Relaxed structures: amorphous Ge35S50Te15

A learned potential made each cell by melting and quenching, and DFT then relaxed it at 0 K.

A cell of the glass, with its volume free (Ge35S50Te15), relaxed in r2SCAN+rVV10:
100
Lattice="14.2289 0 0 0 14.2289 0 0 0 14.2289" pbc="T T T"
S 5.751 9.867 0.08
S 2.688 3.462 0.444
S 12.211 10.127 0.395
S 8.711 11.083 0.56
S 5.223 13.396 0.718
S 0.426 12.891 0.813
Te 11.047 6.584 1.123
S 13.498 2.096 1.17
Ge 8.267 7.512 1.195
Ge 7.088 0.137 1.46
S 4.628 7.321 1.502
Ge 12.861 11.829 1.588
Ge 8.246 3.321 1.938
S 11.28 13.372 1.891
S 6.313 2.166 2.019
Ge 12.794 8.516 2.083
Ge 0.443 0.424 2.177
S 3.027 10.786 2.392
Ge 9.535 12.103 2.37
Ge 2.458 2.954 2.614
S 7.706 5.487 2.605
Te 1.119 7.097 2.611
Ge 3.264 8.614 2.632
S 2.591 0.734 2.65
Ge 9.947 5.509 3.266
Ge 5.243 11.022 3.333
S 8.011 13.448 3.304
S 13.622 11.001 3.55
Te 10.237 2.952 3.631
S 0.644 3.709 3.667
S 3.973 4.125 3.746
S 9.934 10.365 3.717
S 13.477 0.626 4.058
Ge 2.08 5.302 4.362
S 4.554 12.959 4.47
Ge 12.262 7.643 4.675
Ge 11.791 10.912 4.855
S 10.061 6.886 4.96
Te 3.84 9.222 5.134
Te 12.36 3.613 5.795
Ge 13.677 13.515 5.852
S 7.294 11.147 6.022
Te 5.73 7.426 6.058
S 11.585 12.745 6.062
S 1.14 12.093 6.16
S 12.254 9.293 6.251
Ge 5.637 12.62 6.336
Ge 13.077 6.015 6.398
S 3.072 0.893 6.648
Te 1.551 6.192 6.854
S 6.748 0.242 6.997
Te 4.953 3.919 7.117
Ge 7.011 9.291 7.271
S 13.641 0.831 7.45
Ge 10.368 4.563 7.424
S 9.099 8.58 7.583
Ge 2.477 13.192 7.6
Ge 4.986 1.393 7.69
S 4.263 11.908 7.985
Ge 2.196 3.678 8.269
S 11.929 6.254 8.288
S 10.807 2.503 8.598
Te 7.013 4.582 8.879
S 9.454 12.026 9.076
S 6.602 9.798 9.425
Ge 8.862 9.877 9.395
Ge 13.837 14.033 9.433
S 13.774 3.66 9.47
Te 0.24 7.519 9.74
Te 2.839 8.553 9.673
S 1.784 13.493 9.696
S 4.776 1.287 9.922
S 13.117 11.932 9.865
S 2.841 4.589 10.326
Ge 6.49 2.601 10.514
Ge 9.981 2.719 10.585
Ge 11.019 11.7 10.624
Ge 0.737 5.125 10.716
S 8.275 1.286 10.823
Ge 13.438 1.868 10.845
S 9.228 4.847 10.937
Te 10.465 9.256 11.305
Te 4.418 7.441 11.613
S 7.273 12.32 11.839
S 11.61 2.229 12.092
S 3.832 11.587 12.14
S 0.977 1.594 12.207
S 10.921 13.058 12.383
Te 5.695 3.657 12.722
Ge 8.005 4.781 12.868
Te 13.92 5.301 13.089
Ge 3.884 9.542 13.067
S 7.639 6.929 13.281
Ge 5.691 11.867 13.35
Ge 8.913 12.721 13.281
Ge 0.639 3.01 13.893
S 1.915 8.99 13.89
S 8.65 0.508 14.178
S 9.356 3.67 14.221
Ge 2.715 6.751 14.189

A cell of the glass, with its volume free (Ge35S50Te15), relaxed in r2SCAN+rVV10:
100
Lattice="14.1451 0 0 0 14.1451 0 0 0 14.1451" pbc="T T T"
Te 6.422 12.522 0.003
S 0.894 0.944 0.143
S 9.644 3.998 0.385
Ge 5.372 0.937 0.706
Ge 2.891 0.173 0.89
Ge 5.194 7.975 0.934
Ge 7.852 10.458 0.986
S 12.575 12.084 1.104
Ge 10.607 2.099 1.195
S 4.384 3.559 1.199
Ge 11.592 8.033 1.274
S 9.023 0.535 1.514
Ge 2.985 5.288 1.453
S 9.413 7.1 1.506
S 0.779 8.579 1.655
S 2.618 12.379 2.093
S 6.388 9.322 2.263
S 1.005 4.766 2.354
S 4.055 6.916 2.555
S 9.389 10.472 2.614
S 2.167 1.613 2.884
S 7.661 3.816 2.862
Ge 11.233 11.814 2.885
S 5.615 0.804 2.976
Ge 0.321 6.839 2.995
S 11.347 2.668 3.145
S 12.258 6.681 3.109
Ge 4.252 2.53 3.246
Ge 9.844 4.654 3.199
S 12.715 10.336 3.785
Ge 2.129 13.675 3.813
S 14.131 13.828 4.334
Te 10.775 13.708 4.649
Ge 7.194 3.596 5.013
S 1.285 7.072 4.959
Te 4.527 4.181 5.236
Ge 13.638 11.813 5.199
Ge 1.289 4.765 5.437
S 3.65 13.654 5.437
Te 6.867 11.753 5.462
S 7.425 1.512 5.831
Te 4.429 8.55 5.79
S 1.397 10.787 5.823
Te 12.668 4.626 5.934
Te 9.293 4.701 6.163
Ge 9.614 1.891 6.333
Te 9.222 9.06 6.266
Te 11.792 12.294 6.912
Ge 2.437 12.475 6.876
Ge 5.369 10.511 7.215
S 8.15 12.712 7.231
Te 5.486 6.616 7.372
S 1.553 5.247 7.918
S 1.028 13.746 8.046
Ge 8.511 10.685 8.123
Te 12.927 3.098 8.219
Te 10.503 7.585 8.239
Ge 0.353 8.065 8.17
S 3.466 2.406 8.253
S 3.829 11.677 8.384
Ge 3.293 6.394 8.762
S 6.571 9.959 9.006
Te 13.682 10.566 9.095
Te 9.829 1.163 9.188
Ge 2.413 0.768 9.344
S 2.429 8.341 9.28
Ge 10.542 3.895 9.445
S 6.764 3.325 9.511
Ge 11.401 9.556 9.692
S 9.856 11.18 9.812
Ge 4.579 3.276 10.007
Ge 0.357 4.653 9.965
S 13.178 6.714 9.952
S 6.214 13.71 10.013
Ge 7.518 1.383 10.344
S 3.956 5.316 10.632
S 0.868 1.553 10.774
Ge 4.213 0.105 10.864
S 11.817 3.738 11.438
S 4.31 2.1 11.897
S 11.435 9.108 11.913
S 9.229 6.283 11.954
Ge 13.101 7.664 11.994
S 13.231 12.788 11.954
S 0.8 8.89 12.307
Ge 0.87 14.075 12.331
Te 3 12.525 12.388
S 7.914 1.809 12.526
S 9.903 12.661 12.701
Ge 10.797 5.016 12.895
S 8.248 9.541 13.138
S 2.466 5.908 13.529
Ge 11.83 13.358 13.607
Ge 8.457 14.071 13.595
S 11.939 1.428 13.696
S 12.602 6.233 13.725
Ge 8.379 7.381 13.742
S 6.316 6.515 13.824
S 3.82 9.265 13.859
Ge 1.959 8.025 13.986

A cell of the glass, with its volume free (Ge35S50Te15), relaxed in r2SCAN+rVV10:
100
Lattice="14.195 0 0 0 14.195 0 0 0 14.195" pbc="T T T"
S 12.197 8.507 0.33
Ge 8.729 4.608 0.385
S 4.557 2.438 0.833
S 0.88 13.574 1.097
Te 12.241 2.676 1.215
S 9.588 10.859 1.212
Ge 12.954 12.772 1.267
S 9.95 6.125 1.506
S 7.956 3.047 1.819
Te 1.926 7.12 1.788
S 5.419 5.833 1.983
Ge 11.363 9.739 2.012
Te 11.21 0.289 2.096
Ge 5.884 3.714 2.221
S 1.52 2.704 2.469
Te 13.674 5.921 2.452
S 7.222 8.516 2.64
Ge 3.564 1.953 2.841
S 12.942 11.107 2.781
Ge 8.164 10.504 2.907
S 2.41 10.875 2.924
S 6.4 11.887 2.968
Ge 1.76 12.986 3.051
Ge 8.895 7.135 3.188
S 3.729 14.003 3.369
S 8.037 0.537 3.789
Ge 0.951 4.371 3.886
S 5.022 2.964 4.168
Te 10.945 8.355 4.185
S 10.293 3.203 4.642
S 0.244 13.511 4.596
S 7.685 5.963 4.657
Ge 7.551 12.752 4.694
S 9.102 11.142 4.834
S 2.577 5.491 4.962
Ge 2.54 10.109 5.014
S 4.315 8.847 5.081
S 0.643 8.884 5.22
S 0.038 2.885 5.276
Ge 8.912 1.654 5.487
Ge 8.95 4.544 5.807
Ge 1.371 6.99 6.142
Ge 1.396 13.403 6.492
S 7.521 3.018 6.609
S 2.778 0.983 6.681
S 13.478 6.243 6.666
S 2.808 11.665 6.667
S 6.649 13.112 6.709
S 10.079 0.371 6.865
Ge 13.767 4.086 7.037
S 9.9 5.825 7.366
Ge 4.571 8.936 7.449
S 6.034 7.176 7.685
S 12.105 2.829 7.758
Ge 8.565 13.274 7.881
Ge 4.339 5.662 8.002
S 2.532 7.396 7.978
S 10.027 11.624 8.14
Te 13.61 13.668 8.135
Ge 2.421 1.864 8.684
S 1.259 4.019 8.704
Ge 10.895 4.372 8.772
S 4.514 2.457 8.963
S 9.916 8.374 9.162
S 6.8 10.548 9.3
Te 0.713 10.41 9.457
Ge 7.515 4.611 9.604
Ge 9.021 10.305 9.632
S 7.98 14.044 9.89
S 9.441 3.35 10.029
Ge 0.788 0.578 10.054
S 12.357 5.478 10.067
S 4.583 13.402 10.093
S 4.116 5.735 10.541
Te 3.137 9.912 10.536
Ge 6.54 12.421 10.526
Ge 14.012 4.041 10.596
Ge 4.326 3.587 10.911
Te 13.187 8.828 11.027
S 13.487 1.933 11.106
Te 7.579 6.982 11.177
Ge 1.336 7.137 11.26
Ge 10.13 8.107 11.523
Ge 3.287 12.337 11.59
S 1.307 13.419 11.743
Te 6.702 3.003 11.824
S 9.502 10.428 11.787
S 2.809 2.562 12.079
S 0.523 5.196 12.354
Te 6.756 11.649 13.004
Ge 6.911 5.356 13.063
Te 10.643 3.352 13.288
Ge 13.323 10.069 13.337
S 12.323 12.059 13.427
Ge 1.865 8.128 13.581
Te 4.463 8.392 13.848
S 1.249 10.309 13.87
Te 4.362 12.722 13.903
Ge 2.63 3.998 14.007
Ge 4.648 5.778 13.985

A cell of the glass, with its volume free (Ge35S50Te15), relaxed in r2SCAN+rVV10:
100
Lattice="14.2919 0 0 0 14.2919 0 0 0 14.2919" pbc="T T T"
S 9.409 7.947 0.119
S 0.364 12.519 0.132
S 11.559 13.998 0.052
Te 11.336 4.516 0.301
S 8.854 11.374 0.594
Ge 12.506 12.022 0.609
S 6.698 4.595 1.011
Ge 4.898 5.885 1.426
Ge 11.235 7.273 1.388
S 8.661 0.681 1.469
S 2.592 0.291 1.607
Ge 6.451 0.403 1.722
S 3.235 11.03 1.675
Ge 1.588 12.575 1.99
Ge 13.056 3.343 2.147
S 3.116 4.693 2.081
S 6.426 12.514 2.292
S 5.701 7.613 2.585
Te 11.654 11.112 2.787
S 9.711 6.329 3.012
S 5.613 1.795 3.27
Ge 4.554 11.784 3.304
Te 1.572 8.441 3.441
Ge 3.599 0.83 3.52
S 11.057 2.998 3.518
S 13.259 5.475 3.463
S 13.139 0.331 3.823
S 0.934 12.013 3.98
Ge 4.093 8.119 4.074
Ge 11.104 5.189 4.249
Ge 2.776 4.748 4.298
Ge 0.841 6.27 4.709
Ge 13.064 12.404 4.696
Te 1.915 2.397 4.803
Te 11.855 8.605 4.836
S 5.012 10.095 4.78
S 3.896 13.307 4.795
Ge 11.798 1.448 5.12
S 9.799 0.677 5.67
Te 4.428 6.103 5.769
Te 7.868 8.224 5.814
S 10.6 5.18 6.392
Ge 10.234 7.466 6.536
S 12.874 2.543 6.777
S 0.252 6.475 6.857
Ge 13.246 8.354 6.985
S 0.071 10.273 7.229
S 1.212 14.208 7.243
S 4.27 1.436 7.349
S 7.541 2.269 7.315
Ge 7.37 4.644 7.516
S 12.178 13.272 7.56
Ge 10.21 0.063 7.818
Ge 13.512 0.677 7.858
S 3.11 8.628 7.912
Te 4.757 12.263 8.017
Te 6.861 8.063 8.375
Te 8.524 12.534 8.414
Ge 2.406 1.297 8.546
Ge 5.919 2.013 8.726
Ge 4.877 9.754 8.705
S 1.563 3.357 8.793
Te 11.316 8.231 8.751
Ge 1.393 9.644 8.901
S 10.243 1.685 9.282
S 5.523 4.182 9.328
S 8.883 5.111 9.362
S 1.789 11.512 10.029
S 13.646 0.898 10.108
S 0.139 8.29 10.178
Ge 4.559 13.552 10.306
Te 12.604 4.815 10.435
S 6.223 0.744 10.515
Ge 0.107 2.993 10.466
S 2.676 0.451 10.564
Ge 7.269 4.689 10.753
Ge 9.515 12.345 10.82
S 2.808 6.355 10.861
S 4.899 9.407 10.905
S 11.632 12.85 10.879
Ge 11.277 0.876 11.229
Te 8.933 9.875 11.276
Ge 3.266 10.77 11.532
S 6.507 6.539 11.709
Ge 1.46 7.805 11.925
S 7.882 3.151 12.238
S 8.547 13.882 12.23
Ge 4.439 5.913 12.309
S 4.406 12.529 12.308
S 4.227 3.725 12.657
Ge 13.323 4.824 12.934
Te 0.694 2.819 12.973
S 2.162 9.62 13.07
S 12.198 10.343 13.42
Ge 10.009 9.932 13.602
Ge 6.124 3.158 13.668
Te 14.262 7.026 13.869
S 5.513 1.022 14.059
S 4.106 7.165 14.081
Ge 9.404 13.435 14.252

A cell of the glass, with its volume free (Ge35S50Te15), relaxed in r2SCAN+rVV10:
100
Lattice="14.0313 0 0 0 14.0313 0 0 0 14.0313" pbc="T T T"
S 1.078 2.249 0.116
Ge 5.695 3.797 0.17
Ge 3.116 6.165 1.034
Ge 9.885 11.636 1.101
S 7.192 2.587 1.31
Ge 13.305 1.879 1.415
S 11.95 10.756 1.433
S 8.684 9.787 1.538
S 0.978 6.025 1.613
Ge 10.741 8.915 1.64
S 4.234 4.362 1.767
Ge 2.913 12.638 2.028
S 9.158 5.519 2.14
S 5.224 12.126 2.187
S 12.333 3.728 2.26
Te 4.41 7.941 2.544
S 9.563 13.345 2.526
S 13.635 0.275 2.977
Ge 8.015 3.798 2.963
S 3.341 0.663 3.143
Ge 2.713 10.046 3.205
S 11.336 7.822 3.504
Ge 1.148 6.851 3.712
S 0.703 9.014 3.757
S 9.544 2.463 3.858
S 1.502 3.305 3.859
Ge 1.393 1.107 4.003
Ge 9.472 6.742 3.986
Ge 13.415 3.869 4.182
Ge 5.871 12.77 4.219
S 7.678 8.039 4.285
S 6.316 0.943 4.445
S 6.539 4.507 4.457
Ge 9.403 12.362 4.535
Te 3.512 6.352 4.673
S 11.004 10.868 4.822
S 7.461 11.331 4.781
S 13.559 5.947 4.996
Ge 8.29 1.431 5.386
Ge 3.817 10.297 5.537
S 12.345 2.727 5.765
S 9.977 5.568 5.785
S 4.35 12.473 5.81
Ge 7.919 4.761 6.211
S 9.607 13.877 6.179
Ge 7.323 8.262 6.48
Te 1.352 0.466 6.666
Te 3.872 1.666 6.854
S 5.266 9.055 6.919
Ge 10.85 9.992 6.919
Ge 1.508 8.313 6.954
S 2.118 10.509 7.002
S 8.006 2.756 7.19
Ge 13.92 2.699 7.364
Te 1.497 4.759 7.384
S 6.892 6.245 7.495
S 8.706 9.567 7.687
Te 12.87 8.283 7.902
S 11.57 11.724 8.24
Ge 6.859 12.58 8.68
S 11.222 4.708 8.834
Te 3.246 3.292 8.943
Ge 12.463 2.897 9.435
Ge 12.679 10.321 9.546
S 5.855 0.545 9.628
Te 1.55 7.585 9.592
Te 5.025 10.727 9.643
Te 10.653 1.073 9.906
S 7.335 3.905 10.1
S 0.636 11.275 10.08
S 8.658 12.441 10.124
S 5.653 7.169 10.386
S 9.233 7.193 10.47
S 0.349 0.319 10.84
Ge 10.854 5.679 10.815
Ge 7.459 5.947 10.962
Ge 9.039 2.763 11.092
S 13.722 3.64 11.139
Ge 2.063 9.655 11.15
S 11.362 9.996 11.316
S 12.793 6.588 11.38
Ge 6.259 0.601 11.751
Ge 8.094 11.169 11.936
Ge 4.562 11.316 12.058
Ge 0.02 12.391 12.188
Ge 13.782 1.776 12.359
S 10.153 4.228 12.383
Ge 5.087 7.5 12.534
S 8.193 1.358 12.584
Ge 12.421 8.445 12.563
Te 4.382 2.2 12.676
S 3.191 6.321 12.84
S 6.282 12.661 12.922
Te 2.716 12.86 13.035
S 9.703 12.43 13.125
Te 0.643 9.244 13.434
S 4.989 9.481 13.535
Te 7.105 6.123 13.597
Te 11.694 0.984 13.689
S 11.048 7.455 14.027

A cell of the glass, with its volume free (Ge35S50Te15), relaxed in r2SCAN+rVV10:
100
Lattice="14.2527 0 0 0 14.2527 0 0 0 14.2527" pbc="T T T"
Ge 11.39 2.309 0.003
S 10.404 4.316 0.115
S 13.61 2.438 0.386
Ge 5.892 5.971 0.415
S 13.691 6.013 0.402
S 4.724 0.382 0.46
S 9.408 8.91 1.173
S 10.533 0.983 1.492
S 7.856 5.682 1.549
Ge 5.07 2.516 1.584
S 1.507 13.738 1.669
S 2.789 3.344 1.809
Ge 11.186 10.124 2.085
Ge 3.703 13.836 2.197
Ge 8.107 7.712 2.466
S 4.2 11.673 2.643
Ge 4.974 6.604 2.654
S 0.968 10.123 2.9
S 6.088 8.555 2.973
S 2.845 7.051 3.118
S 12.79 13.012 3.343
Te 10.635 4.311 3.518
S 12.196 8.264 3.469
Ge 11.442 1.639 3.651
Ge 0.577 13.886 3.671
Ge 2.421 2.564 3.826
Te 5.877 4.597 4.148
Ge 2.578 11.161 4.082
Te 9.709 11.265 4.096
S 0.32 1.76 4.188
Te 4.35 0.911 4.377
S 9.394 0.783 4.534
S 9.001 7.297 4.523
Ge 13.939 9.253 4.494
Ge 2.814 7.882 5.188
Ge 11.881 12.145 5.194
S 1.674 12.79 5.29
S 2.036 4.115 5.45
Ge 10.685 8.753 5.364
Te 6.459 12.021 5.374
S 3.628 9.903 5.587
S 0.664 7.67 5.717
Ge 10.479 4.389 6.028
Ge 4.059 4.764 6.036
Ge 7.101 7.258 5.987
S 13.177 10.552 6.143
Ge 10.06 0.708 6.609
Te 12.063 6.374 6.56
S 3.835 6.839 6.866
S 11.622 13.334 7.044
Te 8.121 4.933 7.229
Te 11.692 2.588 7.368
S 1.86 1.184 7.484
Te 7.32 12.228 7.838
S 4.702 3.614 7.892
Ge 7.346 8.982 7.985
Te 9.75 10.239 8.017
Te 8.012 0.809 8.145
Ge 2.778 2.811 8.708
S 3.853 12.589 8.79
S 1.142 4.353 9.043
Te 11.465 7.065 9.142
Ge 2.352 14.193 9.276
Ge 9.031 6.118 9.383
S 7.501 7.639 9.845
S 1.686 9.989 9.94
S 0.396 13.306 9.886
S 3.245 1.583 10.528
Ge 10.126 10.984 10.526
S 10.158 13.194 10.505
S 3.461 6.779 10.591
S 12.232 10.174 10.692
Ge 1.743 5.388 10.915
S 5.095 9.816 10.887
Ge 4.483 11.992 10.863
S 9.02 4.606 11.076
S 0.242 7.171 11.166
S 6.32 13.196 11.211
Ge 1.115 11.714 11.284
Ge 2.215 8.442 11.441
S 12.726 4.278 11.497
S 8.763 10.255 12.125
S 10.921 1.593 12.191
Ge 10.786 5.075 12.325
S 10.998 7.32 12.432
S 2.914 12.534 12.367
Ge 13.262 11.059 12.461
Ge 7.45 11.991 12.724
Ge 10.376 13.754 12.65
S 1.889 4.185 12.758
Ge 13.127 7.41 13.066
Ge 5.207 9.343 13.105
S 6.556 7.585 13.209
Te 5.41 3.855 13.391
Ge 13.98 4.186 13.361
Te 2.762 8.957 13.921
S 13.655 9.356 13.95
S 8.506 13.563 13.871
Te 12.252 12.746 14.107
S 6.061 11.092 14.214
